Relaxed structures from a DFT study of an O vacancy holding one H in amorphous In-Ga-Zn oxide (In:Ga:Zn = 1:4:1)

They can include metastable forms and reference structures, such as a clean host or a free molecule. Learned potentials proposed many of the starting structures, and made any amorphous part.

A periodic cell (Ga48HIn12O101Zn12, charge -1), relaxed in HSE06:
174
Lattice="12.9088 0 0 0 12.9088 0 0 0 12.9088" pbc="T T T"
In 2.729 10.036 0.052
O 8.128 1.343 0.167
O 10.863 9.266 0.328
In 1.344 0.177 0.367
Ga 7.283 4.147 0.538
O 6.844 6.014 0.541
O 4.742 10.846 0.533
O 12.557 1.302 0.831
Ga 6.163 9.737 0.891
Zn 10.919 0.212 1.01
O 0.054 3.764 0.969
Ga 0.891 5.397 1.144
Ga 4.564 12.583 1.122
Ga 8.906 6.582 1.244
O 7.769 10.671 1.154
O 12.904 11.508 1.187
O 10.171 2.092 1.258
O 4.256 6.621 1.441
In 11.905 7.934 1.533
O 3.787 2.835 1.577
O 8.858 4.774 1.627
O 2.831 12.633 1.701
O 6.961 2.919 1.893
Ga 8.49 1.748 2.042
Ga 11.778 2.696 2.051
O 0.699 6.945 2.101
Ga 6.026 6.971 2.114
O 2.369 9.738 2.056
O 7.753 7.715 2.158
O 5.405 8.824 2.342
O 10.294 7.061 2.409
O 5.477 0.401 2.506
Ga 0.745 10.565 2.597
O 9.232 12.831 2.623
Ga 2.531 3.132 2.899
O 1.699 4.736 2.862
Ga 8.341 11.132 2.923
In 5.342 2.455 3.01
Zn 3.587 5.732 3.08
Ga 3.683 8.989 3.079
O 12.687 9.126 3.141
O 11.352 4.1 3.199
Ga 9.521 4.376 3.303
O 11.756 1.376 3.606
O 1.725 1.657 3.57
O 5.57 6.038 3.619
Zn 2.69 12.85 3.642
O 8.87 2.637 3.698
O 2.899 7.452 3.811
O 9.434 9.974 3.789
Ga 0.893 7.739 3.851
In 9.016 7.884 3.929
O 3.95 3.784 4.04
O 6.877 11.15 4.01
O 1.204 11.636 3.98
Ga 10.395 0.217 4.128
Zn 0.016 4.702 4.218
Zn 5.694 12.576 4.283
O 8.859 5.673 4.457
O 4.208 10.05 4.465
Zn 6.13 9.507 4.669
O 11.372 11.686 4.709
Ga 0.294 1.581 4.759
O 12.759 6.494 4.784
O 5.973 1.608 4.878
O 7.222 7.983 5.093
O 3.919 12.717 5.21
Ga 6.032 6.568 5.32
O 9.067 0.397 5.386
In 7.872 2.042 5.49
O 0.383 3.247 5.483
O 10.437 8.3 5.492
O 1.424 8.546 5.482
Ga 10.542 10.161 5.464
Ga 0.277 11.512 5.581
Ga 2.954 7.526 5.845
Ga 3.923 4.356 5.87
Ga 3.551 11.001 5.918
O 4.776 7.741 6.04
Ga 11.673 7.126 6.09
O 0.447 0.393 6.176
O 5.633 4.958 6.234
O 2.678 5.699 6.203
Ga 8.927 5.373 6.252
Zn 4.501 1.363 6.49
O 3.125 2.902 6.649
O 8.289 3.676 6.562
O 12.316 10.204 6.577
O 1.892 10.96 6.636
O 10.646 5.699 6.695
O 9.329 10.8 6.782
H 11.054 0.241 7.096
Ga 1.37 3.317 7.059
O 4.886 10.452 7.085
Ga 9.617 12.628 7.087
Ga 1.001 9.38 7.271
O 7.68 6.033 7.469
O 5.865 2.49 7.568
Ga 6.751 4.153 7.694
O 12.501 7.59 7.73
O 2.414 8.109 7.699
Zn 5.338 8.59 7.697
O 0.403 4.663 7.867
Ga 0.328 0.318 8.124
O 8.503 0.918 8.052
Zn 11.374 4.686 8.105
O 4.615 0.277 8.239
In 1.533 6.304 8.182
O 0.938 2.122 8.43
O 10.999 2.883 8.64
In 8.695 10.03 8.63
Ga 5.113 11.484 8.599
O 9.528 8.074 8.752
O 7.01 8.711 8.832
Ga 7.935 7.095 8.933
Ga 9.272 2.335 9.005
O 6.948 11.376 9.002
O 4.622 7.5 9.148
Ga 11.23 7.48 9.082
Ga 5.283 1.77 9.163
O 8.12 3.705 9.168
O 5.783 4.556 9.293
O 2.855 5.107 9.318
O 1.339 9.797 9.305
O 1.767 12.691 9.256
O 9.574 11.776 9.365
Ga 12.553 2.749 9.629
Ga 4.499 5.763 9.658
O 10.99 5.772 9.693
Ga 7.987 12.794 9.718
In 3.049 8.695 9.797
O 4.51 10.311 9.913
In 11.316 12.781 9.977
Zn 2.294 1.338 10.218
O 6.728 1.271 10.241
O 3.939 2.298 10.296
O 1.3 7.083 10.269
Ga 1.205 11.31 10.303
O 7.471 6.259 10.525
Zn 6.284 9.736 10.508
O 9.532 1.301 10.581
Ga 7.125 4.251 10.63
O 11.533 8.342 10.681
O 12.58 1.386 10.891
O 0.284 3.957 10.857
Zn 1.71 5.171 10.871
O 12.408 11.339 11.025
O 8.78 9.664 11.235
O 4.786 6.111 11.492
Ga 0.231 7.833 11.534
O 7.483 12.065 11.533
In 10.933 5.303 11.698
Ga 10.026 8.479 11.781
Ga 6.419 6.912 11.88
O 3.198 8.347 11.939
O 2.137 11.676 11.892
Ga 6.727 0.786 12.039
O 11.047 3.316 12.001
O 8.479 3.964 11.966
O 5.986 3.592 12.106
O 1.975 1.918 12.194
Ga 9.483 2.371 12.176
O 6.303 8.714 12.229
Ga 0.011 2.675 12.3
In 4.067 2.656 12.38
O 9.582 6.81 12.424
Ga 8.73 11.088 12.446
O 5.021 0.77 12.634
O 0.589 9.246 12.634
O 2.229 5.411 12.742
O 12.445 6.461 12.679
Ga 3.534 6.701 12.709
Ga 12.047 10.606 12.672
O 10.388 11.814 12.703

A periodic cell (Ga48HIn12O101Zn12, charge +1), relaxed in r2SCAN:
174
Lattice="12.9088 0 0 0 12.9088 0 0 0 12.9088" pbc="T T T"
In 2.8 10.139 -0.001
In 1.282 0.147 0.238
O 8.115 1.421 0.235
O 10.803 9.345 0.348
O 4.835 10.841 0.462
Ga 7.286 4.076 0.573
O 6.802 5.91 0.622
O 12.496 1.265 0.665
Ga 6.204 9.689 0.879
O 0.199 3.687 0.966
Ga 4.539 12.565 1.048
Ga 0.857 5.409 1.13
O 7.785 10.709 1.08
Zn 10.969 0.117 1.17
O 12.799 11.502 1.167
O 10.195 2.107 1.268
Ga 8.878 6.564 1.273
O 2.748 12.334 1.439
O 3.872 2.943 1.504
O 4.221 6.711 1.476
In 11.882 7.967 1.54
O 8.907 4.74 1.63
Ga 11.836 2.697 1.983
O 6.994 2.907 1.992
O 2.359 9.64 1.964
Ga 8.555 1.788 2.13
O 0.652 6.935 2.119
O 7.72 7.721 2.148
Ga 6 6.957 2.152
O 10.276 7.073 2.411
O 5.436 8.856 2.384
Ga 0.807 10.571 2.526
O 4.882 0.395 2.699
O 9.356 12.814 2.698
Ga 2.577 3.157 2.789
O 1.756 4.776 2.846
Ga 8.366 11.162 2.838
Ga 3.668 8.992 3.048
In 5.369 2.461 3.107
O 11.419 4.104 3.137
Zn 3.549 5.762 3.093
O 12.711 9.17 3.148
Ga 9.588 4.353 3.321
O 11.913 1.29 3.423
O 1.851 1.597 3.367
Zn 2.925 12.841 3.453
O 5.509 6.04 3.66
O 9.025 2.593 3.774
O 2.854 7.491 3.84
O 9.37 9.977 3.771
Ga 0.861 7.752 3.862
In 9.002 7.837 3.943
O 6.879 11.188 3.884
O 1.374 11.649 3.874
O 3.94 3.703 4.071
Ga 10.62 0.184 4.158
Zn 0.062 4.735 4.154
Zn 5.747 12.594 4.345
O 8.875 5.663 4.441
O 4.225 10.079 4.421
Zn 6.143 9.489 4.471
Ga 0.454 1.566 4.57
O 11.534 11.542 4.655
O 6.324 1.5 4.773
O 12.712 6.497 4.771
O 7.195 7.996 5.061
O 0.45 3.224 5.327
Ga 10.403 10.203 5.341
O 3.984 12.759 5.296
Ga 6.022 6.559 5.37
O 10.463 8.364 5.473
Ga 0.437 11.502 5.463
In 8.142 1.88 5.646
O 1.352 8.501 5.57
O 9.743 0.551 5.699
Ga 2.938 7.488 5.833
Ga 3.873 4.316 5.878
Ga 3.624 11.021 5.899
O 0.438 0.392 5.998
Ga 11.664 7.15 6.1
O 4.75 7.717 6.067
Ga 8.874 5.376 6.25
O 2.61 5.665 6.166
O 5.566 4.94 6.259
O 8.214 3.693 6.538
O 1.929 10.932 6.545
Zn 4.359 1.289 6.599
O 3.074 2.877 6.704
O 10.577 5.773 6.716
O 12.432 10.23 6.732
Ga 1.298 3.308 6.969
O 9.742 10.889 6.974
O 4.855 10.444 7.135
Ga 1.157 9.363 7.322
O 7.59 6.1 7.401
H 11.786 10.561 7.373
O 5.79 2.409 7.52
Ga 10.148 12.713 7.478
Ga 6.673 4.102 7.647
O 2.51 8.056 7.74
Zn 5.308 8.597 7.675
O 0.348 4.64 7.824
O 12.484 7.577 7.757
Ga 12.807 0.411 7.851
O 8.685 1.027 8.007
Zn 11.325 4.747 8.093
In 1.482 6.282 8.151
O 0.751 2.077 8.264
O 4.426 0.252 8.391
O 10.974 2.937 8.584
Ga 5.118 11.482 8.649
O 6.986 11.55 8.74
O 9.495 8.12 8.761
O 6.986 8.759 8.819
In 8.66 10.124 8.759
Ga 7.909 7.121 8.891
Ga 9.278 2.455 9.047
O 8.116 3.807 9.124
Ga 11.184 7.486 9.098
O 1.237 12.695 9.068
Ga 5.168 1.82 9.158
O 1.276 9.768 9.228
O 5.719 4.47 9.29
O 2.882 5.182 9.286
O 4.738 7.589 9.329
O 9.607 11.963 9.375
Ga 7.883 0.016 9.592
Ga 12.522 2.793 9.556
Ga 4.534 5.786 9.685
O 10.948 5.774 9.714
In 2.961 8.654 9.831
O 4.434 10.316 9.939
Zn 2.179 1.246 9.966
O 6.692 1.428 10.158
O 3.768 2.286 10.245
Ga 1.02 11.287 10.18
O 1.283 7.089 10.275
O 7.416 6.238 10.479
Zn 5.885 9.189 10.46
Ga 7.115 4.218 10.608
O 9.435 1.491 10.673
O 11.494 8.334 10.715
In 10.939 12.856 10.732
O 12.456 1.36 10.754
O 0.392 3.882 10.781
Zn 1.755 5.161 10.85
O 12.254 11.255 10.972
O 8.814 9.792 11.135
O 7.474 12.268 11.419
O 4.785 6.012 11.553
Ga 0.17 7.738 11.559
In 10.711 5.34 11.724
O 2.02 11.639 11.705
Ga 9.968 8.557 11.787
Ga 6.451 6.781 11.944
O 3.268 8.388 11.937
Ga 6.738 1.005 11.994
O 11.103 3.373 12.024
O 8.527 4.069 11.976
O 1.904 1.864 12.093
O 6.069 3.424 12.078
Ga 0.042 2.678 12.232
Ga 9.517 2.468 12.315
In 3.979 2.636 12.329
O 6.34 8.591 12.264
Ga 8.615 11.203 12.345
O 9.436 6.907 12.425
O 5.045 0.807 12.646
O 0.587 9.176 12.634
Ga 12.124 10.494 12.64
O 10.274 12.01 12.608
O 2.188 5.479 12.721
O 12.342 6.418 12.713
Ga 3.53 6.732 12.725

A periodic cell (Ga48HIn12O101Zn12, charge +1), relaxed in HSE06:
174
Lattice="12.9088 0 0 0 12.9088 0 0 0 12.9088" pbc="T T T"
In 1.28 0.143 0.243
O 8.119 1.427 0.231
O 10.844 9.331 0.348
O 4.826 10.849 0.468
Ga 7.282 4.081 0.561
O 6.804 5.917 0.621
O 12.508 1.265 0.679
Ga 6.195 9.696 0.872
O 0.194 3.69 0.96
Ga 0.86 5.405 1.123
O 7.784 10.701 1.087
Ga 4.532 12.568 1.063
Zn 10.961 0.127 1.155
O 12.824 11.493 1.151
O 10.202 2.105 1.253
Ga 8.871 6.564 1.277
O 2.746 12.364 1.443
O 3.879 2.933 1.502
O 4.223 6.734 1.452
O 8.906 4.747 1.628
In 11.872 7.948 1.557
O 2.38 9.663 1.943
Ga 11.836 2.697 1.981
O 6.999 2.911 1.978
Ga 8.563 1.805 2.116
O 0.619 6.903 2.14
Ga 5.993 6.961 2.146
O 7.714 7.705 2.162
O 10.26 7.083 2.419
O 5.436 8.862 2.377
Ga 0.824 10.571 2.511
O 4.873 0.398 2.709
O 9.356 12.815 2.706
Ga 2.603 3.152 2.803
O 1.782 4.768 2.832
Ga 8.363 11.165 2.844
Ga 3.67 9.007 3.041
In 5.386 2.452 3.095
O 11.427 4.109 3.124
Zn 3.527 5.795 3.061
O 12.733 9.167 3.123
Ga 9.602 4.375 3.309
O 11.905 1.296 3.431
O 1.844 1.612 3.384
Zn 2.915 12.857 3.461
O 5.476 6.047 3.645
O 9.046 2.613 3.747
O 2.84 7.515 3.825
O 9.351 9.972 3.782
Ga 0.853 7.755 3.869
O 6.88 11.197 3.887
O 1.368 11.644 3.868
In 8.991 7.831 3.952
O 3.963 3.66 4.079
Ga 10.621 0.179 4.16
Zn 0.063 4.747 4.151
O 4.225 10.08 4.418
Zn 5.754 12.611 4.356
O 8.888 5.658 4.452
Zn 6.148 9.495 4.459
Ga 0.442 1.577 4.574
O 6.388 1.502 4.719
O 11.521 11.536 4.663
O 12.709 6.507 4.784
O 7.18 7.979 5.049
O 0.437 3.231 5.327
Ga 10.387 10.199 5.346
O 3.991 12.764 5.312
Ga 5.996 6.554 5.351
O 10.457 8.361 5.468
Ga 0.433 11.504 5.454
In 8.177 1.908 5.59
O 1.359 8.501 5.57
O 9.747 0.566 5.7
Ga 2.934 7.485 5.824
Ga 3.873 4.308 5.87
Ga 3.629 11.023 5.893
O 0.424 0.39 5.991
O 2.623 5.667 6.149
Ga 11.646 7.142 6.108
O 4.74 7.715 6.061
O 5.564 4.94 6.249
Ga 8.869 5.362 6.258
O 8.197 3.681 6.538
O 1.932 10.935 6.527
Zn 4.284 1.283 6.651
O 3.044 2.889 6.698
O 10.569 5.76 6.722
O 12.441 10.236 6.728
Ga 1.272 3.32 6.971
O 9.727 10.888 6.971
O 4.854 10.446 7.131
Ga 1.168 9.374 7.311
O 7.604 6.084 7.417
H 11.811 10.581 7.372
O 5.743 2.417 7.54
Ga 10.14 12.706 7.479
Ga 6.656 4.09 7.648
O 2.499 8.056 7.737
Zn 5.309 8.597 7.666
Ga 12.809 0.416 7.846
O 0.353 4.67 7.809
O 12.466 7.575 7.757
O 8.697 1 8.035
Zn 11.336 4.758 8.112
O 0.704 2.091 8.25
In 1.486 6.292 8.15
O 4.429 0.237 8.412
O 10.953 2.958 8.616
Ga 5.123 11.47 8.646
O 6.989 11.528 8.748
O 9.495 8.121 8.768
O 6.992 8.749 8.815
In 8.661 10.111 8.754
Ga 7.913 7.115 8.894
Ga 9.268 2.438 9.062
O 8.083 3.767 9.13
Ga 11.185 7.494 9.104
O 1.229 12.722 9.086
Ga 5.176 1.794 9.178
O 1.298 9.791 9.213
O 5.725 4.509 9.283
O 2.878 5.202 9.289
O 4.724 7.601 9.319
O 9.609 11.931 9.384
Ga 12.493 2.759 9.575
Ga 7.892 12.897 9.591
Ga 4.529 5.801 9.681
O 10.954 5.788 9.731
In 2.957 8.662 9.819
O 4.432 10.313 9.93
Zn 2.174 1.245 10.038
O 6.693 1.385 10.172
Ga 1.022 11.297 10.176
O 3.791 2.269 10.276
O 1.276 7.096 10.265
Zn 5.877 9.178 10.45
O 7.424 6.246 10.49
Ga 7.107 4.234 10.607
O 9.447 1.478 10.684
O 11.502 8.335 10.717
In 10.93 12.829 10.735
O 12.431 1.342 10.776
O 0.409 3.842 10.774
Zn 1.733 5.163 10.841
O 12.262 11.25 10.973
O 8.827 9.769 11.158
O 7.496 12.237 11.424
O 4.784 6.04 11.542
Ga 0.175 7.737 11.559
In 10.724 5.347 11.729
O 2.016 11.642 11.708
Ga 9.99 8.547 11.799
Ga 6.449 6.785 11.948
O 3.268 8.402 11.915
Ga 6.763 0.954 11.998
O 11.104 3.387 12.021
O 8.521 4.064 11.975
O 1.911 1.846 12.098
O 6.055 3.466 12.073
Ga 0.041 2.671 12.239
Ga 9.519 2.476 12.303
In 4.013 2.616 12.341
O 6.331 8.594 12.265
O 9.459 6.902 12.441
Ga 8.631 11.176 12.356
O 0.62 9.174 12.61
Ga 12.161 10.477 12.635
O 10.277 12.001 12.61
O 5.078 0.803 12.673
O 2.175 5.514 12.71
O 12.344 6.425 12.71
Ga 3.527 6.75 12.706
In 2.806 10.14 12.888

A periodic cell (Ga48HIn12O101Zn12, charge +1), relaxed in r2SCAN:
174
Lattice="12.9088 0 0 0 12.9088 0 0 0 12.9088" pbc="T T T"
In 2.825 10.044 0.031
O 8.071 1.384 0.187
In 1.347 0.174 0.44
O 10.876 9.33 0.396
O 4.809 10.841 0.49
O 12.472 1.221 0.578
Ga 7.342 4.126 0.578
O 6.823 5.951 0.632
O 0.131 3.676 0.866
Ga 6.216 9.723 0.933
Ga 0.823 5.396 1.083
Ga 4.605 12.579 1.099
O 10.138 2.15 1.226
O 7.793 10.722 1.161
O 12.842 11.488 1.241
Ga 8.878 6.599 1.318
Zn 11.022 0.064 1.396
O 4.201 6.677 1.437
O 3.789 2.914 1.498
O 8.92 4.78 1.647
In 11.878 7.922 1.592
O 2.86 12.5 1.691
Ga 11.802 2.693 1.922
O 7.014 2.969 1.975
O 2.36 9.679 2.009
Ga 8.495 1.724 2.073
O 0.665 6.928 2.132
Ga 5.985 6.98 2.141
O 7.712 7.753 2.175
O 5.395 8.84 2.374
O 5.495 0.463 2.46
O 10.267 7.084 2.476
Ga 0.781 10.511 2.588
O 9.266 12.89 2.743
Ga 2.494 3.153 2.802
O 1.663 4.755 2.791
In 5.31 2.524 2.964
Ga 8.334 11.214 2.975
O 11.394 4.081 3.133
Zn 3.526 5.745 3.054
Ga 3.664 8.971 3.066
O 12.671 9.134 3.201
O 11.818 1.224 3.273
Ga 9.565 4.34 3.33
O 1.731 1.615 3.379
Zn 2.702 12.828 3.616
O 5.511 6.079 3.655
O 8.93 2.578 3.759
O 2.862 7.457 3.841
Ga 0.901 7.772 3.895
O 9.335 9.998 3.88
O 6.753 11.131 3.882
O 3.895 3.843 3.973
In 8.988 7.893 3.978
O 1.211 11.575 3.984
Zn 0.022 4.776 4.12
Zn 5.755 12.667 4.252
Ga 10.266 0.498 4.444
Ga 0.244 1.589 4.524
O 8.901 5.664 4.478
O 4.146 10.01 4.484
Zn 6.098 9.502 4.633
O 5.901 1.704 4.842
O 11.167 11.765 4.787
O 12.823 6.525 4.871
O 7.207 8.008 5.123
O 3.926 12.759 5.163
O 0.42 3.238 5.286
O 8.411 0.113 5.383
Ga 6.041 6.581 5.352
Ga 0.031 11.555 5.398
In 7.812 2.091 5.538
O 10.438 8.339 5.539
O 1.499 8.721 5.512
Ga 10.384 10.203 5.52
H 10.653 1.485 5.613
Ga 3.928 4.414 5.802
Ga 2.985 7.596 5.852
Ga 3.607 11.053 5.89
O 0.494 0.385 5.956
Ga 11.664 7.15 6.131
O 4.798 7.746 6.12
O 5.644 4.956 6.229
O 2.671 5.75 6.169
Ga 8.96 5.406 6.285
Zn 4.561 1.456 6.389
O 3.174 2.922 6.555
O 8.312 3.714 6.59
O 12.375 10.308 6.61
O 10.668 5.726 6.786
O 2.024 11.263 6.84
Ga 1.384 3.276 6.863
O 4.994 10.505 6.999
O 9.294 10.702 6.975
Ga 8.465 12.325 7.073
Ga 1.003 9.45 7.286
Ga 1.5 0.082 7.534
O 5.94 2.475 7.535
O 7.669 6.086 7.473
Ga 6.773 4.184 7.694
O 2.436 8.132 7.717
Zn 5.411 8.667 7.698
O 0.458 4.541 7.825
O 12.536 7.598 7.757
O 8.614 0.998 8.05
O 1.105 1.885 8.084
Zn 11.437 4.646 8.149
In 1.525 6.266 8.095
O 4.478 0.32 8.18
O 11.121 2.787 8.508
Ga 5.216 11.564 8.501
O 7.137 11.754 8.455
O 9.572 8.042 8.852
O 7.06 8.804 8.914
Ga 9.398 2.396 8.97
Ga 7.946 7.127 8.953
In 8.829 10.031 8.989
Ga 5.226 1.821 9.109
Ga 11.28 7.428 9.14
O 8.223 3.754 9.174
Ga 12.734 2.469 9.342
O 5.81 4.541 9.297
O 2.936 5.213 9.257
O 4.759 7.638 9.305
O 1.267 9.821 9.253
O 1.698 12.662 9.316
O 9.585 11.869 9.573
Ga 8.012 0.048 9.745
O 11.093 5.711 9.749
Ga 4.575 5.822 9.67
In 2.949 8.67 9.754
O 4.543 10.395 9.785
O 6.664 1.345 10.2
Zn 2.318 1.258 10.312
O 3.886 2.343 10.251
O 1.276 7.046 10.253
Ga 1.094 11.277 10.326
O 7.481 6.246 10.536
Zn 5.858 9.233 10.514
O 9.432 1.423 10.637
O 0.571 3.602 10.607
Ga 7.186 4.223 10.624
O 12.548 1.185 10.662
Zn 1.72 5.082 10.769
O 11.544 8.306 10.751
In 10.96 12.788 10.816
O 12.306 11.214 11.037
O 8.849 9.734 11.262
O 7.433 12.141 11.447
O 4.813 6.033 11.531
Ga 0.212 7.688 11.584
In 10.69 5.27 11.742
O 11.123 3.283 11.874
O 3.305 8.376 11.86
Ga 10.046 8.518 11.851
O 2.034 11.633 11.9
Ga 6.681 0.879 12.017
O 8.594 4.064 11.998
Ga 6.461 6.813 11.958
Ga 0.024 2.601 12.137
O 6.105 3.512 12.093
O 1.985 1.83 12.19
Ga 9.52 2.41 12.29
In 4.073 2.694 12.335
O 6.321 8.62 12.295
Ga 8.655 11.188 12.444
O 9.495 6.881 12.48
O 4.961 0.771 12.58
O 2.159 5.47 12.654
O 12.351 6.368 12.726
Ga 3.52 6.705 12.676
O 0.655 9.131 12.652
Ga 12.208 10.47 12.706
O 10.29 12.031 12.727

A periodic cell (Ga48HIn12O101Zn12, charge +1), relaxed in HSE06:
174
Lattice="12.9088 0 0 0 12.9088 0 0 0 12.9088" pbc="T T T"
In 2.83 10.036 0.021
O 8.07 1.403 0.186
In 1.351 0.166 0.424
O 10.916 9.315 0.395
O 4.796 10.849 0.495
O 12.49 1.218 0.58
Ga 7.337 4.122 0.571
O 6.829 5.951 0.63
O 0.132 3.672 0.863
Ga 6.199 9.725 0.919
Ga 0.82 5.391 1.076
Ga 4.592 12.584 1.109
O 10.149 2.132 1.216
O 7.782 10.711 1.161
O 12.869 11.476 1.223
Ga 8.865 6.59 1.317
Zn 11.018 0.078 1.371
O 4.208 6.663 1.42
O 3.794 2.906 1.497
O 8.917 4.776 1.647
In 11.864 7.906 1.614
O 2.85 12.532 1.695
Ga 11.806 2.691 1.919
O 7.012 2.968 1.972
O 2.379 9.7 2
Ga 8.502 1.732 2.063
O 0.633 6.902 2.145
Ga 5.976 6.981 2.139
O 7.703 7.731 2.188
O 5.383 8.838 2.351
O 5.482 0.472 2.462
O 10.246 7.088 2.477
Ga 0.796 10.512 2.578
O 9.246 12.891 2.748
Ga 2.506 3.152 2.805
O 1.673 4.749 2.781
In 5.313 2.526 2.958
Zn 3.515 5.757 3.042
Ga 8.317 11.211 2.967
O 11.397 4.079 3.123
Ga 3.668 8.985 3.069
O 12.691 9.131 3.181
O 11.82 1.225 3.269
Ga 9.574 4.351 3.322
O 1.727 1.638 3.411
Zn 2.673 12.841 3.627
O 8.937 2.592 3.739
O 5.493 6.095 3.655
O 2.853 7.475 3.827
Ga 0.898 7.774 3.901
O 9.305 9.986 3.874
O 6.759 11.147 3.904
O 3.906 3.84 3.967
In 8.973 7.879 3.979
O 1.194 11.57 3.984
Zn 0.023 4.783 4.119
Zn 5.746 12.681 4.247
Ga 10.263 0.481 4.431
Ga 0.226 1.599 4.535
O 8.91 5.656 4.484
O 4.149 10.017 4.487
Zn 6.103 9.523 4.666
O 5.913 1.723 4.837
O 11.144 11.742 4.788
O 12.814 6.536 4.874
O 7.2 8.002 5.122
O 3.929 12.77 5.16
O 0.4 3.243 5.298
Ga 6.022 6.589 5.347
O 8.426 0.139 5.409
Ga 0.004 11.55 5.386
In 7.826 2.108 5.489
O 10.437 8.342 5.525
O 1.509 8.726 5.511
Ga 10.332 10.197 5.504
H 10.665 1.484 5.586
Ga 3.923 4.421 5.794
Ga 2.983 7.601 5.846
Ga 3.629 11.072 5.891
O 0.473 0.372 5.95
Ga 11.652 7.149 6.137
O 4.791 7.758 6.119
O 5.633 4.97 6.23
O 2.675 5.763 6.16
Ga 8.955 5.39 6.289
Zn 4.564 1.473 6.397
O 3.159 2.935 6.543
O 8.284 3.706 6.579
O 12.41 10.325 6.633
O 10.661 5.717 6.78
Ga 1.372 3.279 6.866
O 2.06 11.279 6.853
O 5.021 10.516 6.984
O 9.29 10.707 6.979
Ga 8.473 12.335 7.088
Ga 1.043 9.488 7.277
Ga 1.468 0.075 7.53
O 7.683 6.074 7.484
O 5.913 2.488 7.557
Ga 6.761 4.182 7.694
O 2.429 8.136 7.717
Zn 5.403 8.675 7.703
O 0.47 4.557 7.824
O 12.519 7.572 7.761
O 8.636 0.977 8.09
O 1.076 1.881 8.07
In 1.526 6.277 8.088
O 4.501 0.312 8.187
Zn 11.451 4.657 8.154
O 11.112 2.8 8.523
Ga 5.232 11.56 8.497
O 7.149 11.748 8.46
O 9.574 8.044 8.861
O 7.069 8.796 8.914
Ga 9.397 2.39 8.992
Ga 7.954 7.121 8.956
In 8.831 10.021 8.989
Ga 5.238 1.799 9.123
Ga 11.281 7.427 9.147
O 8.209 3.734 9.178
Ga 12.716 2.444 9.345
O 5.822 4.574 9.296
O 2.934 5.237 9.255
O 4.747 7.645 9.303
O 1.297 9.837 9.25
O 1.665 12.681 9.316
O 9.589 11.841 9.59
Ga 4.573 5.831 9.669
Ga 8.023 0.032 9.755
O 11.084 5.715 9.759
In 2.941 8.661 9.755
O 4.55 10.388 9.763
O 6.671 1.32 10.211
O 1.268 7.047 10.245
Zn 2.323 1.268 10.31
O 3.906 2.331 10.268
Ga 1.101 11.282 10.325
O 7.488 6.254 10.545
Zn 5.851 9.219 10.502
O 0.583 3.568 10.6
Ga 7.186 4.234 10.623
O 12.514 1.178 10.67
O 9.447 1.413 10.651
Zn 1.706 5.075 10.755
O 11.55 8.299 10.757
In 10.955 12.761 10.827
O 12.319 11.211 11.048
O 8.864 9.719 11.277
O 4.814 6.048 11.524
O 7.449 12.132 11.458
Ga 0.215 7.673 11.588
In 10.694 5.277 11.744
O 11.124 3.299 11.888
O 3.31 8.379 11.851
Ga 10.063 8.511 11.861
O 2.039 11.622 11.901
Ga 6.698 0.859 12.021
O 8.591 4.062 11.997
Ga 6.461 6.811 11.962
Ga 0.02 2.594 12.138
O 6.099 3.53 12.09
O 1.994 1.816 12.191
Ga 9.524 2.417 12.284
In 4.091 2.666 12.343
O 6.314 8.619 12.291
Ga 8.66 11.169 12.449
O 9.511 6.878 12.493
O 4.983 0.765 12.594
O 2.142 5.498 12.641
O 0.688 9.116 12.633
O 12.347 6.365 12.724
Ga 3.519 6.706 12.666
Ga 12.252 10.442 12.703
O 10.28 12.028 12.729
